Relaxed structures: Li2CdSiO4

In Li2CdSiO4, one Si atom in 4 was replaced by B or In. All runs used one cell of 32 atoms, in which the atoms and the lattice relaxed.

Li2CdSiO4 (Pmn21), relaxed in SOGGA (VASP):
{"group": "Pmn2_1", "cell": {"a": 6.464, "b": 5.356, "c": 5.061}, "sites": [["Cd", "2a", 0, 0.3284, 0.5024], ["Li", "4b", 0.2489, 0.1694, 0], ["O", "2a", 0, 0.3843, 0.068], ["O", "2a", 0, 0.7111, 0.6693], ["O", "4b", 0.2041, 0.8278, 0.1183], ["Si", "2a", 0, 0.686, 0.9936]]}

B substituting for Si in Li2CdSiO4 (Pmn21), 1 in 4, spin-polarized, relaxed in r2SCAN (VASP):
32
Lattice="0 -5.253 -4.9618 0 5.3236 -5.037 6.4542 -0.0353 4.9994" pbc="T T T"
Cd 0 -1.769 -7.599
Li 1.645 0.967 -7.481
O 1.861 -0.866 -6.938
O 0 1.568 -6.505
Si 0 -3.609 -4.958
Li 4.802 -0.876 -5.005
Li 1.535 -0.828 -4.98
B 0 1.626 -5.003
Cd 3.164 1.702 -4.991
O 0 3.143 -4.882
O 0 -2.016 -4.546
O 5.137 0.923 -4.385
O 1.194 1.01 -4.436
O 1.317 -4.365 -4.347
O 3.199 -1.472 -4.165
Si 3.212 3.67 -2.576
Si 3.242 -1.618 -2.538
Li 1.588 0.931 -2.545
Li 4.81 0.932 -2.481
Cd 0 -1.666 -2.349
O 3.233 -3.224 -2.166
O 3.221 2.064 -2.204
O 4.593 -0.902 -1.939
O 1.959 -0.841 -1.89
O 4.495 4.447 -1.927
O 0 1.525 -1.629
Li 1.653 -0.911 -0.005
Li 4.919 -0.863 0.019
Cd 3.29 1.667 0.009
O 5.26 0.975 0.564
O 3.255 -1.507 0.834
Li 4.866 0.896 2.454

B substituting for Si in Li2CdSiO4 (Pmn21), 1 in 4, spin-polarized, relaxed in PBEsol (VASP):
32
Lattice="0 -5.3301 -4.9947 0 5.3487 -5.0143 6.4184 -0.0093 5.0045" pbc="T T T"
Cd 0 -1.8 -7.641
Li 1.604 0.909 -7.469
O 1.858 -0.926 -6.938
O 0 1.502 -6.525
B 0 1.67 -5.057
Si 0 -3.652 -4.985
Li 1.515 -0.86 -4.992
Li 4.793 -0.903 -5.014
Cd 3.155 1.734 -4.98
O 0 3.163 -4.824
O 0 -2.059 -4.536
O 1.184 1.018 -4.458
O 1.323 -4.429 -4.385
O 5.096 0.91 -4.395
O 3.181 -1.517 -4.184
Si 3.206 3.682 -2.556
Si 3.212 -1.658 -2.546
Li 1.572 0.93 -2.531
Li 4.814 0.9 -2.464
Cd 0 -1.811 -2.324
O 3.201 -3.275 -2.174
O 3.217 2.064 -2.184
O 1.918 -0.867 -1.913
O 4.561 -0.936 -1.933
O 4.5 4.473 -1.923
O 0 1.582 -1.63
Li 1.625 -0.912 -0.01
Li 4.904 -0.87 0.012
Cd 3.263 1.724 0.025
O 5.234 1.009 0.546
O 3.238 -1.526 0.821
Li 4.847 0.92 2.474

B substituting for Si in Li2CdSiO4 (Pmn21), 1 in 4, spin-polarized, relaxed in SOGGA (VASP):
32
Lattice="0 -5.3169 -4.985 0 5.3382 -5.0074 6.4092 -0.0107 4.9962" pbc="T T T"
Cd 0 -1.802 -7.63
Li 1.601 0.908 -7.456
O 1.852 -0.926 -6.923
O 0 1.503 -6.519
B 0 1.674 -5.052
Si 0 -3.643 -4.974
Li 1.513 -0.854 -4.983
Li 4.788 -0.9 -5.004
Cd 3.155 1.733 -4.973
O 0 3.165 -4.823
O 0 -2.049 -4.53
O 1.184 1.025 -4.451
O 1.322 -4.418 -4.373
O 5.087 0.909 -4.384
O 3.175 -1.51 -4.178
Si 3.201 3.671 -2.552
Si 3.208 -1.656 -2.54
Li 1.572 0.926 -2.528
Li 4.808 0.897 -2.46
Cd 0 -1.806 -2.321
O 3.197 -3.275 -2.172
O 3.212 2.053 -2.184
O 1.916 -0.866 -1.905
O 4.557 -0.937 -1.927
O 4.494 4.461 -1.916
O 0 1.573 -1.628
Li 1.621 -0.911 -0.008
Li 4.896 -0.864 0.013
Cd 3.255 1.723 0.023
O 5.225 1.014 0.545
O 3.234 -1.52 0.819
Li 4.837 0.915 2.468

In substituting for Si in Li2CdSiO4 (Pmn21), 1 in 4, spin-polarized, relaxed in r2SCAN (VASP):
32
Lattice="0 -5.4225 -5.0539 0 5.4606 -5.0946 6.6327 -0.0191 5.0742" pbc="T T T"
Li 1.718 1.003 -7.683
Cd 0 -1.674 -7.436
O 0 1.736 -7.092
O 2 -0.891 -7.03
Si 0 -3.714 -5.148
Li 1.793 -0.983 -5.077
Cd 3.322 1.759 -5.054
Li 4.969 -0.854 -5.046
In 0 1.667 -5.033
O 0 -2.076 -4.857
O 0 3.682 -4.617
O 1.328 -4.434 -4.517
O 5.305 1.007 -4.537
O 1.618 0.702 -4.339
O 3.36 -1.629 -4.187
Si 3.319 -1.711 -2.555
Cd 0 -1.574 -2.635
Li 4.914 0.984 -2.609
Si 3.313 3.73 -2.576
Li 1.749 0.902 -2.474
O 3.303 2.132 -2.165
O 3.33 -3.31 -2.145
O 4.633 -0.91 -1.955
O 1.998 -0.971 -1.92
O 4.635 4.471 -1.94
O 0 1.555 -1.737
Li 4.84 -1.002 -0.003
Li 1.664 -0.873 0.028
Cd 3.311 1.74 0.021
O 5.015 0.683 0.735
O 3.272 -1.648 0.887
Li 4.884 0.883 2.6

In substituting for Si in Li2CdSiO4 (Pmn21), 1 in 4, spin-polarized, relaxed in PBEsol (VASP):
32
Lattice="0 -5.4713 -5.1237 0 5.4589 -5.1103 6.5791 0.0062 5.117" pbc="T T T"
Li 1.685 0.937 -7.76
Cd 0 -1.707 -7.537
O 1.995 -0.93 -7.079
O 0 1.63 -7.143
Si 0 -3.738 -5.218
Li 1.741 -1.001 -5.13
Li 4.93 -0.882 -5.092
In 0 1.7 -5.101
Cd 3.29 1.784 -5.094
O 0 -2.1 -4.881
O 1.336 -4.478 -4.6
O 5.243 0.987 -4.593
O 0 3.685 -4.597
O 1.61 0.705 -4.374
O 3.319 -1.651 -4.222
Cd 0 -1.717 -2.654
Si 3.28 -1.738 -2.576
Li 4.894 0.943 -2.643
Si 3.299 3.727 -2.569
Li 1.71 0.898 -2.483
O 3.293 -3.345 -2.168
O 3.286 2.12 -2.161
O 4.585 -0.924 -1.962
O 1.944 -0.996 -1.944
O 4.635 4.469 -1.938
O 0 1.605 -1.744
Li 4.838 -0.995 -0.013
Li 1.649 -0.876 0.025
Cd 3.29 1.79 0.022
O 4.969 0.711 0.743
O 3.26 -1.645 0.895
Li 4.869 0.904 2.634

In substituting for Si in Li2CdSiO4 (Pmn21), 1 in 4, spin-polarized, relaxed in SOGGA (VASP):
32
Lattice="0 -5.4612 -5.1144 0 5.4406 -5.0923 6.5725 0.0103 5.1033" pbc="T T T"
Li 1.683 0.933 -7.737
Cd 0 -1.71 -7.515
O 1.991 -0.932 -7.062
O 0 1.632 -7.127
Si 0 -3.733 -5.208
Li 1.739 -1.008 -5.12
Li 4.924 -0.883 -5.076
In 0 1.695 -5.087
Cd 3.282 1.772 -5.076
O 0 -2.094 -4.883
O 1.336 -4.468 -4.587
O 5.237 0.983 -4.576
O 0 3.676 -4.579
O 1.602 0.693 -4.359
O 3.315 -1.65 -4.216
Cd 0 -1.7 -2.656
Si 3.277 -1.737 -2.571
Li 4.89 0.943 -2.633
Si 3.295 3.714 -2.56
Li 1.71 0.894 -2.473
O 3.291 -3.344 -2.166
O 3.281 2.107 -2.155
O 4.581 -0.922 -1.959
O 1.944 -0.996 -1.935
O 4.629 4.455 -1.923
O 0 1.591 -1.742
Li 4.834 -0.997 -0.017
Li 1.648 -0.873 0.028
Cd 3.291 1.783 0.027
O 4.97 0.703 0.744
O 3.257 -1.639 0.888
Li 4.862 0.904 2.63
